Relaxed structures from a DFT study of these cases:
- an O vacancy with added NH near the interface of amorphous HfO2 on amorphous In2O3
- an O vacancy near the interface of amorphous HfO2 on amorphous In2O3

They can include metastable forms and reference structures, such as a clean host or a free molecule. Learned potentials proposed many of the starting structures, and made any amorphous part.

A periodic cell (HHf40In52NO157, charge +4), relaxed in r2SCAN:
251
Lattice="11 0 0 0 11 0 0 0 26.2338" pbc="T T T"
O 7.733 3.727 0.012
Hf 7.679 8.146 0.226
Hf 5.757 5.381 0.342
O 9.515 7.179 0.261
O 5.777 9.417 0.316
O 10.954 4.604 0.452
In 1.848 5.654 0.474
O 4.007 6.32 0.481
O 1.009 0.868 0.569
In 9.765 0.253 0.656
O 7.675 0.938 0.758
O 2.691 3.669 0.989
O 2.712 9.727 1.084
In 4.109 8.225 1.242
In 5.697 0.302 1.435
In 0.726 2.913 1.398
O 3.766 1.278 1.619
O 6.685 7.002 1.602
O 8.647 9.399 1.638
In 10.782 8.31 1.83
O 9.861 2.01 1.94
O 1.629 7.24 1.978
In 7.873 2.864 2.074
O 5.654 4.513 2.133
In 2.098 0.171 2.455
O 6.108 1.946 2.72
In 4.233 3.035 2.716
O 1.01 4.75 2.913
O 0.217 10.146 3.039
O 8.222 4.651 3.215
O 1.33 1.958 3.296
O 4.346 7.45 3.279
In 7.514 9.213 3.317
O 5.649 10.182 3.31
In 6.374 5.988 3.454
In 10.148 5.351 3.56
In 2.428 6.398 3.687
O 10.061 7.46 3.678
In 10.286 1.478 3.964
O 8.254 1.974 4.175
O 3.562 4.49 4.157
O 7.133 7.607 4.475
O 2.709 10.564 4.494
In 1.649 3.584 4.622
In 6.375 0.922 4.662
O 4.396 1.981 4.711
In 4.288 9.028 4.745
O 10.472 3.466 4.912
In 0.826 9.551 4.974
O 7.927 10.377 4.998
O 2.309 8.029 5.153
In 8.199 3.702 5.374
O 6.383 5.022 5.413
O 1.384 5.594 5.511
In 8.939 7.583 5.558
O 10.767 0.47 5.702
O 9.232 5.562 5.688
In 4.833 3.659 5.869
In 3.272 0.831 6.143
O 5.137 10.642 6.175
O 6.759 2.403 6.371
O 1.951 2.572 6.436
O 10.402 8.87 6.45
O 4.645 7.87 6.582
In 9.046 10.569 6.675
In 10.852 4.864 6.784
In 2.704 6.715 6.852
In 6.034 6.318 7.131
O 4.189 5.16 7.236
O 7.591 7.908 7.155
In 0.395 1.628 7.492
O 4.291 2.256 7.576
O 1.945 10.881 7.597
O 9.871 3.171 7.65
In 5.739 9.346 7.786
In 6.116 1.419 8.108
O 1.543 4.973 8.089
O 7.484 10.765 8.208
O 10.218 0.117 8.377
O 1.667 7.686 8.366
In 3.007 3.616 8.496
O 9.88 6.067 8.495
In 0.504 9.366 8.454
O 7.231 5.15 8.603
In 8.202 7.29 9.069
O 5.983 7.73 9.109
O 4.769 10.862 9.11
O 1.582 2.127 9.327
In 9.131 4.171 9.321
In 0.745 6.189 9.515
In 2.731 0.327 9.571
O 9.688 8.809 9.587
In 8.806 10.86 9.96
O 6.541 2.118 10.098
O 4.115 4.187 10.122
In 6.135 4.274 10.174
O 1.452 9.897 10.376
O 10.816 4.529 10.536
O 9.531 1.796 10.62
In 5.404 0.615 11.077
In 0.538 2.635 11.085
In 5.595 7.868 11.129
O 8.047 4.363 11.191
O 7.952 7.435 11.212
O 6.57 9.971 11.227
O 3.564 7.268 11.259
O 0.696 7.036 11.385
O 3.48 1.092 11.451
In 9.918 8.191 11.631
O 5.827 5.752 11.683
In 2.105 8.595 11.86
O 2.022 4.113 11.961
In 3.78 5.271 11.952
O 9.111 10.172 11.975
In 8.594 2.678 12.252
In 0.309 5.318 12.66
In 7.668 5.936 12.723
O 0.878 1.444 12.852
O 10.31 3.567 13.019
In 2.928 2.375 13.094
In 7.415 9.511 13.142
O 4.627 3.572 13.193
O 5.899 8.125 13.223
O 0.297 8.997 13.195
H 6.258 2.979 13.335
O 9.602 6.737 13.251
In 10.411 10.888 13.425
O 3.23 9.106 13.54
O 5.949 0.932 13.557
O 7.104 3.28 13.753
O 9.001 1.415 13.899
N 6.844 0.398 14.236
O 4.067 6.005 14.233
O 0.931 6.346 14.421
O 1.63 3.764 14.482
O 3.451 1.058 14.657
Hf 0.137 2.567 14.696
O 6.987 5.734 14.695
Hf 4.488 8.066 14.802
O 8.909 9.207 14.757
In 2.155 10.381 14.795
Hf 5.322 4.409 14.915
Hf 10.551 7.753 14.925
O 0.408 0.488 15.221
Hf 2.402 5.479 15.542
Hf 7.954 2.28 15.603
O 9.543 3.596 15.571
O 1.097 8.759 15.719
O 6.215 8.345 15.798
O 3.632 3.922 16.026
O 5.91 2.589 16.072
O 3.817 9.776 16.087
Hf 4.71 0.729 16.225
O 9.375 6.484 16.209
O 3.283 7.205 16.308
O 9.016 0.901 16.491
Hf 7.248 6.816 16.472
Hf 8.247 10.02 16.59
O 0.75 2.469 16.708
O 5.694 5.448 16.788
O 6.304 10.761 17.128
O 10.154 9.772 17.243
Hf 9.398 4.702 17.291
O 1.621 5.082 17.334
Hf 2.266 8.57 17.418
Hf 0.028 0.712 17.515
O 7.966 3.253 17.469
O 3.551 1.257 17.623
Hf 2.466 3.162 17.709
O 8.033 8.345 17.702
O 1.598 10.464 17.869
Hf 6.219 4.055 18.084
O 0.662 7.52 18.12
O 7.724 5.641 18.239
O 4.375 3.442 18.563
O 10.563 4.479 18.811
O 8.271 10.52 18.817
Hf 10.027 8.6 18.934
O 1.429 1.685 19.013
Hf 6.422 9.835 19.049
O 9.989 1.601 19.054
O 3.246 9.119 19.18
O 5.862 7.953 19.331
Hf 2.864 0.202 19.446
Hf 1.16 5.862 19.386
O 3.088 6.35 19.492
O 2.085 3.937 19.625
O 4.954 10.984 19.769
O 9.012 7.247 19.958
O 6.095 4.552 20.074
Hf 0.161 2.959 20.174
Hf 7.127 6.491 20.235
O 10.443 9.989 20.272
Hf 8.833 0.655 20.446
Hf 4.06 3.699 20.546
Hf 3.991 7.7 20.495
O 7.145 1.88 20.612
O 0.424 7.514 20.576
O 3.576 1.757 20.848
O 7.055 10.275 21.047
O 0.251 4.956 21.176
O 1.883 10.774 21.215
O 8.393 5.176 21.291
O 9.518 2.53 21.373
O 5.445 6.718 21.453
Hf 5.584 0.843 21.57
Hf 0.804 9.139 21.762
Hf 7.417 3.551 21.876
Hf 9.858 6.559 21.867
O 1.033 2.504 22.001
O 3.153 4.769 21.959
O 7.75 7.623 22.023
O 2.728 8.116 21.991
O 5.33 2.907 22.151
O 9.236 0.169 22.387
O 9.969 8.561 22.636
O 4.207 10.928 22.707
Hf 2.433 1.113 22.831
Hf 7.991 9.592 22.891
Hf 1.283 4.469 23.019
O 0.67 6.517 23.137
O 6.396 4.854 23.178
Hf 10.173 1.818 23.32
Hf 6.385 6.874 23.373
O 6.717 0.404 23.516
O 8.165 2.856 23.567
Hf 4.389 4.445 23.627
O 6.103 8.9 23.63
O 0.761 0.625 23.826
O 2.946 2.867 23.804
O 1.128 9.079 23.818
O 9.255 6.293 23.904
O 4.466 6.5 23.867
O 10.729 3.689 24.022
Hf 2.563 7.351 23.974
O 2.462 5.253 24.512
Hf 4.971 10.334 24.539
Hf 10.433 7.911 24.688
O 3.103 0.481 24.841
O 8.537 9.033 24.787
O 3.475 8.933 24.946
O 9.296 1.177 25.054
Hf 7.361 1.819 25.126
In 9.382 4.785 25.359
O 6.867 6.6 25.351
O 5.006 3.848 25.468
Hf 1.715 10.171 25.537
O 5.446 1.098 25.63
O 1.236 7.363 25.587
In 3.539 2.262 25.885
O 10.836 9.528 26.225

A periodic cell (HHf40In52NO157, charge +4), relaxed in r2SCAN:
251
Lattice="11 0 0 0 11 0 0 0 26.2338" pbc="T T T"
Hf 7.7 8.171 0.217
O 5.828 9.484 0.234
Hf 5.604 5.461 0.325
O 9.516 7.186 0.274
O 10.962 4.589 0.405
In 1.807 5.687 0.532
O 3.908 6.426 0.527
In 9.806 0.243 0.645
O 1.051 0.836 0.553
O 7.695 0.907 0.747
O 2.691 3.678 0.989
O 2.792 9.667 1.123
In 5.696 0.34 1.39
In 0.729 2.913 1.403
In 4.327 8.279 1.382
O 3.754 1.274 1.587
O 6.491 7.203 1.629
O 8.654 9.387 1.647
O 9.874 1.998 1.911
In 10.72 8.321 1.871
In 7.884 2.864 2.045
O 5.597 4.585 2.098
O 1.496 7.21 2.051
In 2.106 0.145 2.455
O 6.077 1.993 2.67
In 4.192 3.059 2.682
O 0.954 4.707 2.897
O 0.195 10.155 3.038
O 8.175 4.68 3.174
O 5.583 10.146 3.216
O 1.317 1.93 3.291
In 7.466 9.202 3.299
O 4.298 7.425 3.38
In 6.305 6.017 3.459
In 10.116 5.352 3.575
In 2.367 6.403 3.728
O 9.99 7.459 3.705
In 10.258 1.456 3.949
O 8.224 1.977 4.104
O 3.503 4.491 4.141
O 7.086 7.616 4.482
O 2.665 10.536 4.492
In 6.317 0.926 4.602
In 1.597 3.565 4.617
O 4.33 1.976 4.661
In 4.235 9.017 4.817
O 10.416 3.443 4.895
O 7.872 10.411 4.941
In 0.771 9.542 4.988
O 2.245 8.021 5.209
In 8.125 3.704 5.309
O 6.317 5.033 5.401
O 1.307 5.572 5.508
In 8.882 7.548 5.576
O 10.707 0.444 5.695
O 9.182 5.527 5.682
In 4.76 3.662 5.838
In 3.208 0.832 6.117
O 5.085 10.632 6.152
O 6.676 2.405 6.265
O 1.861 2.548 6.428
O 10.337 8.852 6.454
O 4.582 7.864 6.647
In 8.979 10.546 6.647
In 10.787 4.795 6.793
In 2.624 6.689 6.893
O 4.121 5.142 7.228
In 5.965 6.293 7.165
O 7.54 7.873 7.162
In 0.337 1.574 7.51
O 4.201 2.257 7.534
O 1.883 10.868 7.584
O 9.823 3.104 7.663
In 5.7 9.31 7.838
In 6.041 1.388 7.98
O 1.495 4.962 8.088
O 7.412 10.741 8.109
O 10.129 0.07 8.391
O 1.581 7.663 8.407
In 2.94 3.593 8.524
O 9.81 5.969 8.485
In 0.429 9.352 8.472
O 7.187 5.122 8.607
In 8.168 7.209 9.061
O 5.97 7.656 9.149
O 4.735 10.85 9.059
In 9.042 4.044 9.347
O 1.497 2.107 9.365
In 2.717 0.324 9.538
In 0.636 6.147 9.518
O 9.632 8.739 9.626
O 6.457 2.201 9.859
In 8.661 10.774 9.953
O 4.071 4.286 10.105
In 6.088 4.292 10.186
O 1.399 9.933 10.357
O 10.765 4.471 10.532
O 9.317 1.748 10.628
O 6.72 9.953 10.941
In 5.519 0.669 10.985
In 0.268 2.51 11.073
O 7.975 4.207 11.204
O 7.936 7.252 11.22
O 3.68 7.434 11.188
In 5.769 7.895 11.215
O 3.555 1.134 11.325
O 0.688 7.002 11.399
In 9.825 8.168 11.679
In 3.692 5.48 11.826
In 2.069 8.6 11.77
O 2.083 4.187 11.914
O 5.793 5.647 11.9
O 9.094 10.185 12.012
In 8.292 2.475 12.36
In 0.306 5.237 12.659
In 7.815 5.718 12.741
O 6.628 1.093 12.791
O 0.818 1.385 12.798
In 2.827 2.374 12.845
O 10.254 3.501 12.978
In 7.259 10.055 13.096
O 9.645 6.648 13.25
O 0.22 8.947 13.219
H 5.5 2.39 13.259
O 5.821 8.591 13.254
O 3.065 8.96 13.527
In 10.335 10.84 13.524
O 4.812 3.015 13.607
O 7.394 3.75 14
O 9.115 1.513 14.075
O 4.066 5.846 14.12
O 3.263 0.992 14.4
O 1.68 3.693 14.362
O 0.92 6.247 14.505
O 6.949 6.228 14.638
Hf 0.148 2.529 14.666
Hf 5.645 4.638 14.779
Hf 4.444 8.103 14.793
O 8.805 9.456 14.768
In 2.104 10.295 14.779
Hf 10.575 7.702 14.874
O 0.438 0.459 15.236
Hf 2.452 5.33 15.483
Hf 8.141 2.536 15.628
O 9.758 3.788 15.68
Hf 4.394 1.738 15.798
O 0.999 8.709 15.785
N 6.315 0.452 15.941
O 3.671 3.652 15.976
O 6.021 8.449 16.009
O 3.64 9.575 16.034
O 6.128 2.924 16.146
O 3.279 7.061 16.225
O 9.349 6.685 16.283
Hf 7.226 7.029 16.536
O 9.237 1.128 16.563
Hf 8.407 10.29 16.637
O 0.9 2.46 16.657
O 5.734 5.506 16.678
O 6.172 10.62 16.853
O 1.779 5.042 17.344
Hf 2.382 8.536 17.34
Hf 9.464 4.887 17.358
O 10.175 9.881 17.385
Hf 0.157 0.768 17.53
O 3.569 1.285 17.478
O 8.106 3.412 17.56
Hf 2.484 3.149 17.805
O 8 8.594 17.814
O 1.645 10.411 17.905
Hf 6.275 4.154 18.04
O 0.753 7.433 18.133
O 7.681 5.782 18.241
O 4.437 3.495 18.549
O 7.952 0.027 18.636
O 10.671 4.513 18.811
Hf 10.165 8.508 18.931
O 1.51 1.686 19.021
O 10.101 1.604 19.091
Hf 6.512 9.758 19.135
O 3.325 9.051 19.154
Hf 2.949 0.163 19.366
Hf 1.261 5.863 19.429
O 5.901 7.87 19.355
O 3.208 6.26 19.571
O 2.133 3.924 19.701
O 5.026 10.961 19.693
O 9.086 7.191 19.93
O 6.155 4.555 20.086
Hf 0.209 2.976 20.204
O 10.327 9.956 20.243
Hf 7.17 6.469 20.284
Hf 8.859 0.695 20.388
Hf 4.124 3.728 20.549
Hf 4.044 7.679 20.533
O 0.49 7.548 20.593
O 7.165 1.868 20.67
O 3.665 1.748 20.79
O 7.134 10.178 20.99
O 1.923 10.756 21.134
O 0.298 4.973 21.197
O 8.453 5.157 21.318
O 9.543 2.539 21.361
Hf 5.587 0.855 21.539
O 5.494 6.715 21.525
Hf 0.848 9.167 21.797
Hf 7.455 3.54 21.894
Hf 9.902 6.558 21.887
O 1.082 2.502 21.99
O 3.2 4.764 21.988
O 7.818 7.605 22.021
O 2.757 8.09 22.018
O 5.349 2.903 22.166
O 9.232 0.179 22.348
O 10.013 8.568 22.659
O 4.223 10.904 22.664
Hf 2.459 1.09 22.806
Hf 8.037 9.589 22.884
Hf 1.319 4.458 23.046
O 6.444 4.827 23.207
O 0.666 6.495 23.192
Hf 10.195 1.784 23.299
Hf 6.48 6.845 23.42
O 6.732 0.374 23.456
O 8.207 2.833 23.57
Hf 4.428 4.424 23.639
O 6.146 8.871 23.61
O 0.772 0.559 23.709
O 2.961 2.842 23.807
O 1.178 9.046 23.83
O 9.23 6.293 23.909
O 10.754 3.656 24.003
O 4.554 6.461 23.969
Hf 2.62 7.329 24.008
O 2.493 5.245 24.524
Hf 5.006 10.322 24.509
Hf 10.467 7.896 24.708
O 3.103 0.442 24.82
O 8.553 9.025 24.784
O 3.531 8.922 24.918
O 9.328 1.112 25.022
Hf 7.4 1.79 25.123
In 9.382 4.737 25.321
O 6.904 6.565 25.422
O 4.974 3.869 25.508
O 5.457 1.124 25.571
O 1.283 7.392 25.608
Hf 1.79 10.084 25.591
In 3.512 2.241 25.873
O 7.796 3.629 26.21
O 10.865 9.511 26.223

A periodic cell (HHf40In52NO157, charge +4), relaxed in r2SCAN:
251
Lattice="11 0 0 0 11 0 0 0 26.2338" pbc="T T T"
O 7.744 3.696 -0.002
Hf 7.69 8.143 0.221
Hf 5.71 5.405 0.327
O 9.516 7.182 0.275
O 5.785 9.439 0.299
O 10.954 4.591 0.424
In 1.832 5.657 0.484
O 3.972 6.35 0.478
O 1.018 0.862 0.565
In 9.779 0.245 0.66
O 7.68 0.924 0.754
O 2.687 3.672 0.982
O 2.724 9.713 1.093
In 4.16 8.243 1.264
In 5.687 0.322 1.42
In 0.72 2.913 1.4
O 3.752 1.282 1.603
O 6.616 7.055 1.595
O 8.647 9.394 1.644
In 10.76 8.317 1.843
O 9.862 2.006 1.935
O 1.581 7.228 1.995
In 7.874 2.863 2.054
O 5.618 4.541 2.117
In 2.091 0.169 2.452
O 6.086 1.974 2.696
In 4.202 3.051 2.699
O 0.974 4.736 2.906
O 0.199 10.158 3.044
O 8.2 4.669 3.194
O 1.317 1.955 3.303
O 4.323 7.458 3.301
In 7.495 9.233 3.314
O 5.619 10.19 3.292
In 6.335 6.016 3.437
In 10.13 5.367 3.572
In 2.395 6.406 3.698
O 10.049 7.475 3.702
In 10.269 1.476 3.968
O 8.234 1.976 4.139
O 3.518 4.506 4.149
O 7.115 7.622 4.468
O 2.675 10.563 4.503
In 6.338 0.941 4.631
In 1.607 3.589 4.629
O 4.344 1.995 4.687
In 4.258 9.041 4.762
O 10.428 3.471 4.915
In 0.791 9.549 4.982
O 7.897 10.401 4.988
O 2.284 8.031 5.17
In 8.154 3.723 5.314
O 6.337 5.046 5.383
O 1.325 5.599 5.51
In 8.91 7.591 5.569
O 10.738 0.478 5.722
O 9.189 5.566 5.692
In 4.779 3.684 5.845
In 3.219 0.851 6.139
O 5.098 10.679 6.168
O 6.705 2.449 6.3
O 1.891 2.575 6.445
O 10.365 8.884 6.462
O 4.623 7.902 6.617
In 9.015 10.587 6.677
In 10.798 4.852 6.802
In 2.659 6.714 6.864
In 6.017 6.335 7.092
O 4.166 5.186 7.23
O 7.55 7.914 7.158
In 0.363 1.621 7.536
O 4.237 2.286 7.546
O 1.905 10.897 7.631
O 9.845 3.16 7.69
In 5.729 9.385 7.782
In 6.073 1.44 8.015
O 1.515 4.98 8.083
O 7.439 10.804 8.133
O 10.163 0.119 8.426
O 1.619 7.693 8.37
In 2.966 3.62 8.52
O 9.83 6.055 8.508
In 0.456 9.374 8.479
O 7.197 5.248 8.639
In 8.171 7.312 9.088
O 4.736 10.89 9.114
O 6.022 7.842 9.178
O 1.547 2.128 9.387
In 9.078 4.135 9.363
In 0.705 6.188 9.516
In 2.699 0.323 9.612
O 9.652 8.768 9.597
O 6.491 2.24 9.931
In 8.714 10.933 9.994
O 4.076 4.241 10.123
In 6.092 4.33 10.174
O 1.418 9.892 10.41
O 10.764 4.563 10.539
O 9.392 1.883 10.682
In 5.44 0.764 10.993
In 0.404 2.649 11.115
In 5.52 7.812 11.14
O 6.888 10.372 11.099
O 7.997 4.355 11.222
O 3.512 7.272 11.248
O 0.727 7.041 11.394
O 7.877 7.617 11.409
O 3.515 1.029 11.514
In 9.99 8.195 11.627
O 5.82 5.789 11.715
O 1.984 4.151 11.894
In 2.103 8.62 11.902
O 9.296 10.184 11.946
In 3.751 5.292 11.978
In 8.464 2.688 12.421
In 0.313 5.32 12.671
In 7.732 5.87 12.733
O 0.901 1.452 12.841
In 7.54 9.404 12.886
In 2.862 2.463 13.011
O 10.303 3.586 13.011
O 4.603 3.567 13.135
O 5.709 8.559 13.093
O 9.637 6.732 13.231
O 0.328 8.972 13.299
O 6.442 0.961 13.359
In 10.454 10.896 13.463
O 3.163 9.109 13.611
H 3.973 0.343 13.703
O 9.212 1.507 14.018
O 7.297 3.544 14.025
O 4.06 6.025 14.165
O 3.602 0.89 14.419
O 1.673 3.735 14.435
O 0.915 6.299 14.466
N 6.506 0.857 14.592
O 6.824 6.033 14.577
Hf 0.136 2.563 14.707
O 8.835 9.309 14.65
Hf 5.454 4.341 14.778
Hf 4.522 8.062 14.779
Hf 10.579 7.728 14.936
In 2.101 10.228 14.992
O 0.478 0.45 15.25
Hf 2.474 5.45 15.513
Hf 8.024 2.355 15.617
O 9.693 3.663 15.677
O 6.228 8.439 15.764
O 1.134 8.59 15.852
O 3.677 3.875 15.976
O 5.941 2.571 16.086
O 3.882 9.766 16.079
Hf 4.834 0.593 16.249
O 9.298 6.53 16.168
O 3.344 7.19 16.315
Hf 7.207 6.861 16.434
O 9.068 0.906 16.546
Hf 8.277 10.045 16.537
O 0.841 2.393 16.692
O 5.736 5.402 16.69
O 10.161 9.709 17.153
O 6.378 10.78 17.207
Hf 9.403 4.778 17.316
O 1.649 5.063 17.293
Hf 0.073 0.674 17.518
O 3.534 1.223 17.52
O 8.002 3.304 17.488
Hf 2.272 8.351 17.595
Hf 2.521 3.155 17.656
O 7.978 8.388 17.694
O 1.597 10.337 17.908
Hf 6.223 4.059 18.038
O 0.527 7.444 18.147
O 7.68 5.689 18.233
O 4.413 3.376 18.559
O 10.581 4.46 18.811
Hf 9.954 8.64 18.919
O 8.377 10.451 18.857
O 1.484 1.672 19.009
O 10.046 1.571 19.066
Hf 6.5 9.798 19.073
O 2.964 6.617 19.227
O 3.355 9.164 19.197
O 5.873 7.938 19.347
Hf 2.917 0.198 19.408
Hf 1.117 5.836 19.399
O 2.144 3.968 19.601
O 5.031 0.017 19.728
O 9.016 7.24 19.948
O 6.101 4.533 20.052
Hf 0.212 2.932 20.163
Hf 7.132 6.46 20.229
O 10.474 9.976 20.289
Hf 8.887 0.643 20.465
Hf 4.097 3.641 20.538
Hf 3.997 7.693 20.478
O 7.195 1.856 20.628
O 0.443 7.483 20.624
O 3.607 1.72 20.852
O 7.088 10.254 21.057
O 0.267 4.929 21.178
O 1.926 10.747 21.194
O 8.415 5.158 21.279
O 9.57 2.511 21.374
O 5.438 6.689 21.442
Hf 5.618 0.82 21.555
Hf 0.819 9.13 21.758
Hf 7.448 3.532 21.874
O 3.193 4.784 21.909
Hf 9.869 6.552 21.873
O 1.08 2.486 21.983
O 7.762 7.603 22.021
O 2.751 8.086 21.982
O 5.364 2.882 22.144
O 9.263 0.152 22.403
O 9.979 8.547 22.647
O 4.243 10.906 22.698
Hf 2.464 1.083 22.808
Hf 8.011 9.576 22.899
Hf 1.31 4.452 23.006
O 6.417 4.839 23.168
O 0.675 6.49 23.153
Hf 10.208 1.798 23.321
Hf 6.401 6.859 23.37
O 6.751 0.382 23.525
O 8.198 2.853 23.569
Hf 4.408 4.436 23.605
O 6.122 8.883 23.633
O 0.789 0.601 23.807
O 2.972 2.857 23.771
O 1.145 9.058 23.817
O 9.258 6.28 23.91
O 4.488 6.487 23.876
O 10.764 3.669 24.008
Hf 2.579 7.336 23.977
O 2.486 5.239 24.493
Hf 4.991 10.326 24.539
Hf 10.447 7.893 24.695
O 3.119 0.471 24.832
O 8.552 9.027 24.795
O 3.49 8.928 24.938
O 9.324 1.168 25.056
Hf 7.384 1.799 25.119
In 9.384 4.741 25.327
O 6.876 6.59 25.355
O 4.993 3.863 25.462
Hf 1.735 10.153 25.537
O 5.454 1.114 25.614
O 1.252 7.356 25.588
In 3.536 2.264 25.868
O 10.852 9.52 26.225

A periodic cell (HHf40In52NO157, charge +4), relaxed in r2SCAN:
251
Lattice="11 0 0 0 11 0 0 0 26.2338" pbc="T T T"
O 10.892 9.53 0.007
Hf 7.718 8.194 0.225
O 5.858 9.521 0.232
Hf 5.551 5.537 0.298
O 9.529 7.203 0.282
O 10.961 4.599 0.42
O 3.861 6.5 0.526
O 1.073 0.866 0.559
In 1.788 5.707 0.595
In 9.827 0.262 0.651
O 7.725 0.917 0.745
O 2.705 3.708 0.988
O 2.796 9.703 1.139
In 5.721 0.384 1.379
In 0.748 2.925 1.399
In 4.342 8.336 1.402
O 3.773 1.307 1.58
O 6.46 7.261 1.626
O 8.669 9.398 1.66
O 9.897 2.016 1.911
In 10.724 8.362 1.891
In 7.913 2.889 2.023
O 5.574 4.645 2.067
O 1.489 7.256 2.084
In 2.124 0.181 2.467
O 6.092 2.046 2.652
In 4.2 3.099 2.673
O 0.969 4.746 2.897
O 0.194 10.208 3.055
O 8.18 4.709 3.157
O 5.583 10.178 3.195
O 1.336 1.966 3.297
In 7.46 9.229 3.3
In 6.307 6.044 3.443
O 4.29 7.459 3.389
In 10.123 5.381 3.571
O 9.996 7.487 3.717
In 2.365 6.441 3.755
In 10.272 1.473 3.946
O 8.237 1.998 4.084
O 3.503 4.523 4.143
O 7.091 7.637 4.476
O 2.664 10.566 4.5
In 6.321 0.963 4.578
O 4.33 2.003 4.643
In 1.598 3.598 4.627
In 4.225 9.045 4.816
O 10.422 3.468 4.89
O 7.868 10.44 4.937
In 0.771 9.579 5.005
O 2.233 8.054 5.235
In 8.133 3.73 5.285
O 6.321 5.064 5.387
O 1.307 5.595 5.529
In 8.884 7.571 5.578
O 10.71 0.479 5.707
O 9.184 5.55 5.672
In 4.766 3.697 5.818
In 3.21 0.861 6.121
O 5.088 10.665 6.121
O 6.689 2.44 6.235
O 1.863 2.579 6.447
O 10.334 8.881 6.464
O 4.582 7.893 6.63
In 8.982 10.577 6.64
In 10.771 4.826 6.814
In 2.614 6.72 6.919
O 4.116 5.173 7.22
In 5.967 6.322 7.151
O 7.546 7.893 7.163
In 0.33 1.601 7.53
O 4.226 2.289 7.492
O 1.871 10.883 7.59
O 9.816 3.131 7.684
In 5.71 9.362 7.784
In 6.06 1.429 7.947
O 1.471 4.981 8.118
O 7.412 10.782 8.08
O 10.123 0.096 8.399
In 2.921 3.595 8.467
O 9.801 5.993 8.486
O 1.576 7.672 8.451
In 0.403 9.354 8.493
O 7.176 5.157 8.623
O 4.711 10.889 9.016
In 8.171 7.242 9.075
O 5.934 7.715 9.087
O 1.503 2.119 9.366
In 9.021 4.056 9.384
In 2.684 0.315 9.558
In 0.611 6.155 9.561
O 9.626 8.761 9.646
O 6.501 2.216 9.835
In 8.672 10.86 9.951
O 4.046 4.183 10.079
In 6.066 4.296 10.181
O 1.383 9.916 10.385
O 10.678 4.541 10.593
O 9.375 1.842 10.674
In 5.47 0.723 10.911
O 6.766 10.102 10.906
In 0.383 2.635 11.117
In 5.661 7.854 11.099
O 7.882 7.336 11.224
O 7.921 4.28 11.267
O 3.59 7.307 11.324
O 3.517 1.025 11.39
O 0.608 7.011 11.451
O 5.752 5.762 11.736
In 9.784 8.18 11.726
In 2.026 8.561 11.791
O 1.933 4.094 11.926
In 3.681 5.25 11.863
O 9.139 10.243 11.976
In 8.384 2.621 12.403
O 6.62 1.114 12.792
In 0.208 5.323 12.769
In 7.626 5.83 12.814
O 0.86 1.412 12.863
In 2.914 2.342 12.959
In 7.314 9.975 13.013
O 4.688 3.416 13.104
O 10.25 3.529 13.058
O 5.796 8.623 13.064
O 9.504 6.725 13.334
O 0.233 8.971 13.274
H 6.013 1.625 13.359
O 3.099 8.912 13.548
In 10.378 10.885 13.48
O 3.854 5.809 14.026
O 9.064 1.475 14.069
O 7.366 3.821 14.146
O 1.657 3.753 14.429
Hf 4.485 7.754 14.404
O 3.477 0.963 14.476
O 6.361 6.337 14.544
O 8.807 9.396 14.602
Hf 0.175 2.554 14.685
O 0.742 6.271 14.66
In 2.128 10.32 14.71
Hf 5.355 4.27 14.764
Hf 10.482 7.867 15.05
O 0.428 0.454 15.277
Hf 2.385 5.408 15.521
Hf 8.076 2.431 15.619
O 1.167 8.72 15.713
N 6.259 9.948 15.715
O 6.012 2.276 15.794
O 9.752 3.649 15.764
O 5.84 8.623 15.769
O 3.698 3.805 15.975
Hf 4.619 0.67 16.09
O 9.052 6.469 16.141
O 3.401 7.161 16.15
O 3.558 9.905 16.259
Hf 7.082 6.859 16.46
O 9.107 0.905 16.588
Hf 8.364 10.037 16.557
O 0.949 2.445 16.679
O 5.793 5.26 16.702
O 9.988 8.972 16.924
O 6.212 10.638 17.121
Hf 2.399 8.55 17.32
Hf 9.376 4.818 17.358
O 1.824 5.054 17.395
Hf 0.139 0.84 17.523
O 7.991 3.304 17.514
O 3.555 1.206 17.623
O 7.471 8.45 17.57
Hf 2.614 3.133 17.716
O 0.823 7.417 18.119
O 1.288 10.271 18.087
Hf 6.298 4.099 18.195
O 7.657 5.741 18.289
O 4.5 3.385 18.586
O 8.546 10.353 18.749
O 10.651 4.528 18.783
O 1.493 1.665 19.015
O 10.048 1.653 19.041
Hf 10.321 8.644 18.99
Hf 6.593 9.714 19.072
O 3.269 9.062 19.175
Hf 2.927 0.143 19.426
Hf 1.307 5.846 19.385
O 5.871 7.944 19.473
O 2.182 3.894 19.649
O 3.248 6.266 19.601
O 5.057 10.89 19.726
O 9.074 7.386 19.845
Hf 0.243 2.984 20.173
O 6.137 4.598 20.159
Hf 7.195 6.529 20.31
Hf 8.958 0.617 20.438
O 10.541 10.048 20.39
O 7.237 1.869 20.567
Hf 4.119 3.687 20.567
O 0.517 7.571 20.585
Hf 4.049 7.701 20.575
O 3.68 1.711 20.8
O 7.215 10.264 20.993
O 0.346 4.984 21.164
O 8.505 5.186 21.248
O 2.009 10.746 21.226
O 9.609 2.519 21.36
Hf 5.659 0.822 21.507
O 5.514 6.743 21.574
Hf 7.509 3.539 21.848
Hf 9.944 6.593 21.871
Hf 0.903 9.166 21.851
O 1.131 2.518 21.984
O 3.24 4.767 21.987
O 7.861 7.615 22.016
O 5.413 2.876 22.134
O 2.792 8.079 22.088
O 9.279 0.193 22.396
O 10.043 8.579 22.674
O 4.297 10.933 22.682
Hf 2.521 1.107 22.82
Hf 8.057 9.611 22.901
Hf 1.353 4.484 23.029
O 6.499 4.827 23.172
O 0.676 6.508 23.179
Hf 10.257 1.81 23.308
Hf 6.544 6.84 23.44
O 6.796 0.359 23.479
O 8.24 2.83 23.531
Hf 4.479 4.434 23.628
O 6.18 8.866 23.619
O 0.83 0.582 23.742
O 3.026 2.859 23.806
O 9.232 6.308 23.889
O 1.198 9.049 23.889
O 10.789 3.687 23.999
O 4.628 6.449 24.057
Hf 2.662 7.333 24.075
O 2.53 5.254 24.503
Hf 5.05 10.338 24.521
Hf 10.485 7.909 24.724
O 3.155 0.464 24.833
O 8.58 9.043 24.799
O 9.383 1.149 25.032
O 3.559 8.946 24.951
Hf 7.449 1.803 25.108
In 9.404 4.76 25.313
O 6.953 6.563 25.448
O 5.004 3.901 25.508
O 5.498 1.159 25.562
O 1.274 7.351 25.62
Hf 1.811 10.139 25.598
In 3.554 2.276 25.871
O 7.853 3.616 26.187
